Relaxed structures from a DFT study of the reaction GaCl3(g) → GaCl2* + Cl* (dissociative adsorption; GaCl2 goes to the Ga atom and Cl to the As atom) at a threefold atom at the trench's edge and the dimer atom that it bears (bare Ga and bare As) on clean GaAs(001)-β2(2×4)

They can include metastable forms and reference structures, such as a clean host or a free molecule. Learned potentials proposed many of the starting structures, and made any amorphous part.

A slab (As56Cl3Ga45H24), relaxed in r2SCAN+rVV10 with the first 56 atoms held:
128
Lattice="15.9741 0 0 0 15.9741 0 0 0 25" pbc="T T F"
H 0.833 0 6
H 3.16 0 6
H 7.154 0 6
H 8.82 0 6
H 11.147 0 6
H 15.141 0 6
H 3.16 3.994 6
H 4.827 3.994 6
H 7.154 3.994 6
H 11.147 3.994 6
H 12.814 3.994 6
H 15.141 3.994 6
H 0.833 7.987 6
H 3.16 7.987 6
H 7.154 7.987 6
H 8.82 7.987 6
H 11.147 7.987 6
H 15.141 7.987 6
H 3.16 11.981 6
H 4.827 11.981 6
H 7.154 11.981 6
H 11.147 11.981 6
H 12.814 11.981 6
H 15.141 11.981 6
As 1.997 0 6.994
As 5.99 0 6.994
As 9.984 0 6.994
As 13.977 0 6.994
As 1.997 3.994 6.994
As 5.99 3.994 6.994
As 9.984 3.994 6.994
As 13.977 3.994 6.994
As 1.997 7.987 6.994
As 5.99 7.987 6.994
As 9.984 7.987 6.994
As 13.977 7.987 6.994
As 1.997 11.981 6.994
As 5.99 11.981 6.994
As 9.984 11.981 6.994
As 13.977 11.981 6.994
Ga 1.997 1.997 8.406
Ga 5.99 1.997 8.406
Ga 9.984 1.997 8.406
Ga 13.977 1.997 8.406
Ga 1.997 5.99 8.406
Ga 5.99 5.99 8.406
Ga 9.984 5.99 8.406
Ga 13.977 5.99 8.406
Ga 1.997 9.984 8.406
Ga 5.99 9.984 8.406
Ga 9.984 9.984 8.406
Ga 13.977 9.984 8.406
Ga 1.997 13.977 8.406
Ga 5.99 13.977 8.406
Ga 9.984 13.977 8.406
Ga 13.977 13.977 8.406
As 4.013 2.003 9.809
As 11.972 1.965 9.761
As 0.046 2.075 9.758
As 8.002 2.08 9.81
As 8.003 5.902 9.808
As 4.016 5.974 9.813
As 4.015 9.99 9.809
As 8.002 10.05 9.811
As 11.977 9.959 9.753
As 0.047 10.067 9.756
As 8.004 13.9 9.809
As 4.014 13.968 9.809
As 12.047 5.992 9.911
As 15.956 5.952 9.897
As 15.956 13.941 9.896
As 12.047 13.986 9.904
Ga 8.057 0.004 11.084
Ga 8.075 7.968 11.085
Ga 4.076 -0.002 11.162
Ga 12.326 0.079 11.237
Ga 15.781 0.106 11.162
Ga 4.081 7.982 11.157
Ga 12.343 8.076 11.223
Ga 15.779 8.095 11.153
Ga 12.19 3.882 11.285
Ga 15.907 3.918 11.347
Ga 4.092 3.985 11.289
Ga 12.212 11.883 11.261
Ga 15.917 11.912 11.346
Ga 4.095 11.979 11.281
Ga 8.051 11.974 11.342
Ga 8.066 3.995 11.359
As 10.146 0.021 12.438
As 1.945 8.008 12.436
As 10.17 8.017 12.399
As 1.948 0.012 12.451
As 6.092 7.975 12.481
As 6.084 15.968 12.473
As 14.077 0.735 12.819
As 14.034 3.273 12.819
As 2.077 3.978 12.759
As 6.059 3.955 12.847
As 10.08 3.968 12.772
As 14.083 8.726 12.817
As 14.037 11.264 12.811
As 2.087 11.982 12.757
As 6.054 11.975 12.832
As 10.097 11.989 12.753
Ga 2.677 1.844 13.832
Ga 2.599 6.139 13.797
Ga 2.665 9.846 13.817
Ga 9.501 9.862 13.791
Ga 2.667 14.129 13.805
Ga 9.47 14.123 13.793
Ga 9.471 1.849 13.87
Ga 9.814 6.15 13.881
Ga 6.081 1.763 14.139
Ga 5.882 6.138 14.063
Ga 6.053 9.789 14.099
Ga 6.068 14.165 14.101
As 7.953 6.846 15.32
As 4.122 1.237 15.628
As 4.033 6.726 15.614
As 4.11 9.237 15.612
As 8.031 9.311 15.597
As 4.119 14.703 15.605
As 8.02 14.665 15.6
As 8.02 1.198 15.655
Cl 11.359 6.215 15.662
Ga 9.428 6.082 17.096
Cl 9.22 3.971 17.437
Cl 9.841 7.362 18.747

A slab (As56Cl3Ga45H24), relaxed in r2SCAN+rVV10 with the first 56 atoms held:
128
Lattice="15.9741 0 0 0 15.9741 0 0 0 25" pbc="T T F"
H 0.833 0 6
H 3.16 0 6
H 7.154 0 6
H 8.82 0 6
H 11.147 0 6
H 15.141 0 6
H 3.16 3.994 6
H 4.827 3.994 6
H 7.154 3.994 6
H 11.147 3.994 6
H 12.814 3.994 6
H 15.141 3.994 6
H 0.833 7.987 6
H 3.16 7.987 6
H 7.154 7.987 6
H 8.82 7.987 6
H 11.147 7.987 6
H 15.141 7.987 6
H 3.16 11.981 6
H 4.827 11.981 6
H 7.154 11.981 6
H 11.147 11.981 6
H 12.814 11.981 6
H 15.141 11.981 6
As 1.997 0 6.994
As 5.99 0 6.994
As 9.984 0 6.994
As 13.977 0 6.994
As 1.997 3.994 6.994
As 5.99 3.994 6.994
As 9.984 3.994 6.994
As 13.977 3.994 6.994
As 1.997 7.987 6.994
As 5.99 7.987 6.994
As 9.984 7.987 6.994
As 13.977 7.987 6.994
As 1.997 11.981 6.994
As 5.99 11.981 6.994
As 9.984 11.981 6.994
As 13.977 11.981 6.994
Ga 1.997 1.997 8.406
Ga 5.99 1.997 8.406
Ga 9.984 1.997 8.406
Ga 13.977 1.997 8.406
Ga 1.997 5.99 8.406
Ga 5.99 5.99 8.406
Ga 9.984 5.99 8.406
Ga 13.977 5.99 8.406
Ga 1.997 9.984 8.406
Ga 5.99 9.984 8.406
Ga 9.984 9.984 8.406
Ga 13.977 9.984 8.406
Ga 1.997 13.977 8.406
Ga 5.99 13.977 8.406
Ga 9.984 13.977 8.406
Ga 13.977 13.977 8.406
As 4.012 1.991 9.805
As 11.971 1.978 9.762
As 0.046 2.072 9.758
As 8.001 2.073 9.798
As 8 5.921 9.799
As 4.016 5.974 9.811
As 4.018 9.985 9.823
As 11.976 9.957 9.765
As 0.05 10.063 9.755
As 8.002 10.068 9.806
As 8.005 13.888 9.813
As 4.011 13.963 9.803
As 12.045 6.004 9.914
As 15.955 5.951 9.893
As 15.956 13.936 9.897
As 12.051 13.988 9.898
Ga 8.121 7.992 11.067
Ga 8.06 15.972 11.071
Ga 12.326 0.083 11.223
Ga 15.774 0.102 11.161
Ga 4.093 7.967 11.176
Ga 15.762 8.091 11.15
Ga 4.072 15.961 11.161
Ga 12.173 3.9 11.29
Ga 15.886 3.918 11.339
Ga 4.065 3.977 11.268
Ga 8.068 3.998 11.316
Ga 12.308 8.074 11.258
Ga 12.206 11.893 11.271
Ga 15.909 11.905 11.35
Ga 4.099 11.985 11.287
Ga 8.079 11.973 11.368
As 10.148 0.034 12.422
As 1.94 7.998 12.437
As 10.137 8.054 12.427
As 6.149 8.008 12.48
As 1.944 15.969 12.451
As 6.086 15.963 12.461
As 14.07 0.733 12.816
As 14.021 3.275 12.821
As 6.061 3.919 12.801
As 2.064 3.962 12.751
As 10.035 4.01 12.764
As 14.084 8.718 12.825
As 14.038 11.26 12.817
As 2.086 11.973 12.757
As 6.055 11.985 12.827
As 10.124 12.004 12.764
Ga 2.674 1.828 13.825
Ga 9.454 1.871 13.814
Ga 2.602 6.119 13.777
Ga 2.654 9.835 13.82
Ga 2.667 14.117 13.813
Ga 9.501 14.138 13.79
Ga 5.788 6.11 13.894
Ga 9.71 6.194 13.909
Ga 9.712 9.898 13.971
Ga 6.067 1.748 14.133
Ga 6.03 9.814 14.108
Ga 6.079 14.17 14.101
Cl 11.675 5.982 15.343
As 4.117 1.234 15.627
As 8.026 1.24 15.624
As 4.102 6.713 15.572
As 4.097 9.222 15.607
Cl 11.458 9.425 15.604
As 7.962 9.546 15.58
As 4.128 14.699 15.606
As 8.04 14.701 15.598
As 8.213 7.079 15.742
Ga 10.465 7.542 16.561
Cl 11.093 7.542 18.593

A slab (As56Cl3Ga45H24), relaxed in r2SCAN+rVV10 with the first 56 atoms held:
128
Lattice="15.9741 0 0 0 15.9741 0 0 0 25" pbc="T T F"
H 0.833 0 6
H 3.16 0 6
H 7.154 0 6
H 8.82 0 6
H 11.147 0 6
H 15.141 0 6
H 3.16 3.994 6
H 4.827 3.994 6
H 7.154 3.994 6
H 11.147 3.994 6
H 12.814 3.994 6
H 15.141 3.994 6
H 0.833 7.987 6
H 3.16 7.987 6
H 7.154 7.987 6
H 8.82 7.987 6
H 11.147 7.987 6
H 15.141 7.987 6
H 3.16 11.981 6
H 4.827 11.981 6
H 7.154 11.981 6
H 11.147 11.981 6
H 12.814 11.981 6
H 15.141 11.981 6
As 1.997 0 6.994
As 5.99 0 6.994
As 9.984 0 6.994
As 13.977 0 6.994
As 1.997 3.994 6.994
As 5.99 3.994 6.994
As 9.984 3.994 6.994
As 13.977 3.994 6.994
As 1.997 7.987 6.994
As 5.99 7.987 6.994
As 9.984 7.987 6.994
As 13.977 7.987 6.994
As 1.997 11.981 6.994
As 5.99 11.981 6.994
As 9.984 11.981 6.994
As 13.977 11.981 6.994
Ga 1.997 1.997 8.406
Ga 5.99 1.997 8.406
Ga 9.984 1.997 8.406
Ga 13.977 1.997 8.406
Ga 1.997 5.99 8.406
Ga 5.99 5.99 8.406
Ga 9.984 5.99 8.406
Ga 13.977 5.99 8.406
Ga 1.997 9.984 8.406
Ga 5.99 9.984 8.406
Ga 9.984 9.984 8.406
Ga 13.977 9.984 8.406
Ga 1.997 13.977 8.406
Ga 5.99 13.977 8.406
Ga 9.984 13.977 8.406
Ga 13.977 13.977 8.406
As 11.972 10.017 9.727
As 4.016 2.003 9.811
As 11.98 1.961 9.754
As 0.051 2.05 9.763
As 8.016 2.112 9.819
As 8.001 5.919 9.796
As 4.012 5.981 9.815
As 0.039 10.014 9.792
As 4.009 9.993 9.817
As 7.997 10.098 9.788
As 8.008 13.91 9.815
As 4.016 13.967 9.815
As 15.959 5.897 9.897
As 12.039 5.959 9.882
As 15.951 13.902 9.913
As 12.056 13.981 9.912
Ga 8.006 8.012 11.021
Ga 8.07 0.025 11.069
Ga 12.14 8.077 11.106
Ga 4.09 -0.001 11.167
Ga 12.34 0.079 11.231
Ga 15.791 0.078 11.171
Ga 4.047 7.985 11.17
Ga 15.853 8.002 11.171
Ga 12.197 3.858 11.292
Ga 4.122 3.988 11.286
Ga 12.167 11.897 11.314
Ga 4.109 11.981 11.3
Ga 15.939 3.88 11.372
Ga 8.126 4.042 11.378
Ga 15.909 11.858 11.387
Ga 8.071 11.99 11.364
As 10.029 8.073 12.329
As 10.163 0.052 12.418
As 6.076 8.023 12.449
As 1.962 0.001 12.461
As 6.106 0.011 12.469
As 1.949 7.976 12.53
As 13.954 8.645 12.647
As 14.087 0.724 12.822
As 14.053 3.263 12.826
As 2.122 3.975 12.778
As 6.105 3.975 12.826
As 10.165 4.056 12.793
As 2.095 11.967 12.783
As 10.091 12.005 12.789
As 14.002 11.195 12.866
As 6.078 11.988 12.852
Ga 2.709 1.834 13.833
Ga 9.543 1.909 13.832
Ga 2.691 14.124 13.819
Ga 9.515 14.165 13.796
Ga 2.715 6.104 13.851
Ga 10.475 6.286 13.936
Ga 2.698 9.845 13.863
Ga 6.061 6.174 14.011
Ga 9.799 9.854 13.978
Ga 6.112 1.793 14.121
Ga 6.113 9.793 14.117
Ga 6.112 14.19 14.105
Ga 12.669 7.406 14.569
As 8.27 6.875 15.111
Cl 11.735 9.501 15.328
As 4.162 1.244 15.623
As 8.071 1.282 15.615
As 4.224 6.719 15.614
As 4.175 9.235 15.623
As 8.067 9.306 15.587
As 4.159 14.71 15.606
As 8.069 14.744 15.602
Cl 14.146 6.881 16.062
Cl 8.169 6.017 17.129
